Relaxed structures from a DFT study of one Ir atom on free-standing monolayer 1H-MoS2 with two S vacancies, one in each face and as close as they can be, at 6% biaxial tension

They can include metastable forms and reference structures, such as a clean host or a free molecule. Learned potentials proposed many of the starting structures, and made any amorphous part.

A slab (IrMo27S52, net moment 3 μB), relaxed in r2SCAN+rVV10:
80
Lattice="15.1323 8.7367 0 -15.1323 8.7367 0 0 0 17" pbc="T T F"
S -5.091 2.938 7.017
S 5.089 2.945 7.018
S -1.735 2.999 6.992
S 1.738 3.042 6.971
S -10.071 5.813 7.026
S -6.734 5.832 7.009
S -0.003 5.826 7.03
S 6.737 5.84 7.009
S 10.085 5.825 7.03
S -3.39 5.872 7.003
S 3.394 5.893 7
S -11.662 8.729 7.003
S -8.353 8.735 7.003
S -5.051 8.73 7.005
S -1.69 8.718 7.009
S 1.683 8.725 7.009
S 5.046 8.744 7.005
S 8.352 8.736 7.003
S 11.667 8.738 6.992
S -3.407 11.586 7
S -0.007 11.593 7.018
S 3.391 11.602 7.004
S -6.715 11.652 7.009
S 6.714 11.651 7.009
S -1.766 14.446 6.971
S 1.742 14.471 7.003
Mo -1.977 1.141 8.493
Mo 1.987 1.205 8.483
Mo -6.752 3.898 8.511
Mo 0.001 3.899 8.527
Mo 6.753 3.904 8.51
Mo -3.42 3.96 8.506
Mo 3.419 3.986 8.502
Mo -11.731 6.772 8.523
Mo -8.388 6.799 8.516
Mo -5.06 6.81 8.516
Mo -1.699 6.801 8.516
Mo 1.697 6.809 8.515
Mo 5.062 6.825 8.515
Mo 8.392 6.806 8.516
Mo -9.994 9.717 8.505
Mo -6.705 9.708 8.515
Mo -3.38 9.676 8.515
Mo -0.005 9.672 8.51
Mo 3.372 9.688 8.515
Mo 6.704 9.712 8.516
Mo 9.993 9.717 8.506
Mo -1.743 12.519 8.502
Mo 1.72 12.532 8.505
Mo -5.049 12.598 8.515
Mo 5.049 12.6 8.516
Mo -0.05 15.148 8.483
Mo -3.377 15.522 8.527
Ir -15.102 8.718 9.079
S -5.089 2.937 10.004
S 5.086 2.946 10
S -1.755 2.982 10.028
S 1.76 3.018 10.029
S -10.067 5.812 10.012
S -6.733 5.83 10.021
S -0.001 5.833 10.01
S 6.735 5.837 10.019
S 10.08 5.82 10.01
S -3.392 5.863 10.024
S 3.395 5.882 10.024
S -8.36 8.741 10.023
S -5.05 8.731 10.026
S -1.688 8.721 10.019
S 1.681 8.727 10.018
S 5.045 8.744 10.026
S 8.358 8.742 10.024
S -11.673 8.753 10.007
S 11.672 8.764 10.028
S -3.397 11.591 10.024
S -0.008 11.594 10
S 3.382 11.605 10.023
S -6.718 11.652 10.018
S 6.717 11.651 10.021
S -1.734 14.439 10.029
S 1.716 14.467 10.007

A slab (Mo27S52), relaxed in r2SCAN+rVV10:
79
Lattice="15.1323 8.7367 0 -15.1323 8.7367 0 0 0 17" pbc="T T F"
S -1.675 2.829 6.998
S 1.627 2.818 7.001
S 5.017 2.912 7
S -6.757 5.833 7.002
S -3.381 5.81 7.001
S -0.022 5.785 7.007
S 3.334 5.805 7.001
S 6.712 5.832 7.002
S 10.104 5.85 7.007
S -8.449 8.746 7.001
S -5.066 8.742 7.002
S -1.702 8.731 7.002
S 1.658 8.73 7.002
S 5.021 8.739 7.002
S 8.403 8.746 7.001
S -11.887 8.761 6.999
S 11.837 8.76 6.998
S -6.739 11.659 7.002
S -3.369 11.669 7.001
S -0.021 11.659 7
S 3.326 11.666 7.001
S 6.695 11.659 7.002
S 10.07 11.65 7
S -1.635 14.641 7
S 1.594 14.637 6.999
S 4.984 14.587 7.007
Mo 1.579 0.918 8.5
Mo -0.023 3.812 8.5
Mo -3.379 3.86 8.5
Mo 3.332 3.854 8.5
Mo 6.705 3.888 8.5
Mo -8.449 6.809 8.5
Mo -5.066 6.794 8.5
Mo -1.702 6.778 8.5
Mo 1.657 6.777 8.5
Mo 5.02 6.791 8.5
Mo 8.404 6.808 8.5
Mo 11.813 6.837 8.5
Mo -10.139 9.719 8.5
Mo -6.753 9.714 8.5
Mo -3.379 9.717 8.5
Mo -0.022 9.709 8.5
Mo 3.336 9.715 8.5
Mo 6.708 9.713 8.5
Mo 10.093 9.719 8.5
Mo 13.502 9.669 8.5
Mo -5.048 12.636 8.5
Mo -1.679 12.647 8.5
Mo 1.639 12.643 8.5
Mo 5.004 12.635 8.5
Mo 8.382 12.625 8.5
Mo -0.013 15.633 8.5
Mo 3.274 15.574 8.5
S -1.675 2.829 10.002
S 1.627 2.818 10
S 5.017 2.913 10
S -6.757 5.833 9.998
S -3.381 5.81 9.999
S -0.022 5.785 9.993
S 3.334 5.806 9.999
S 6.712 5.832 9.998
S 10.104 5.85 9.993
S -8.449 8.746 9.999
S -5.066 8.742 9.998
S -1.702 8.731 9.998
S 1.658 8.73 9.998
S 5.021 8.739 9.998
S 8.403 8.746 9.999
S -11.887 8.761 10.001
S 11.837 8.76 10.002
S -6.739 11.659 9.998
S -3.368 11.669 9.999
S -0.022 11.658 10
S 3.326 11.666 9.999
S 6.695 11.659 9.998
S 10.07 11.65 9.999
S -1.635 14.641 10
S 1.594 14.637 10.001
S 4.984 14.587 9.993
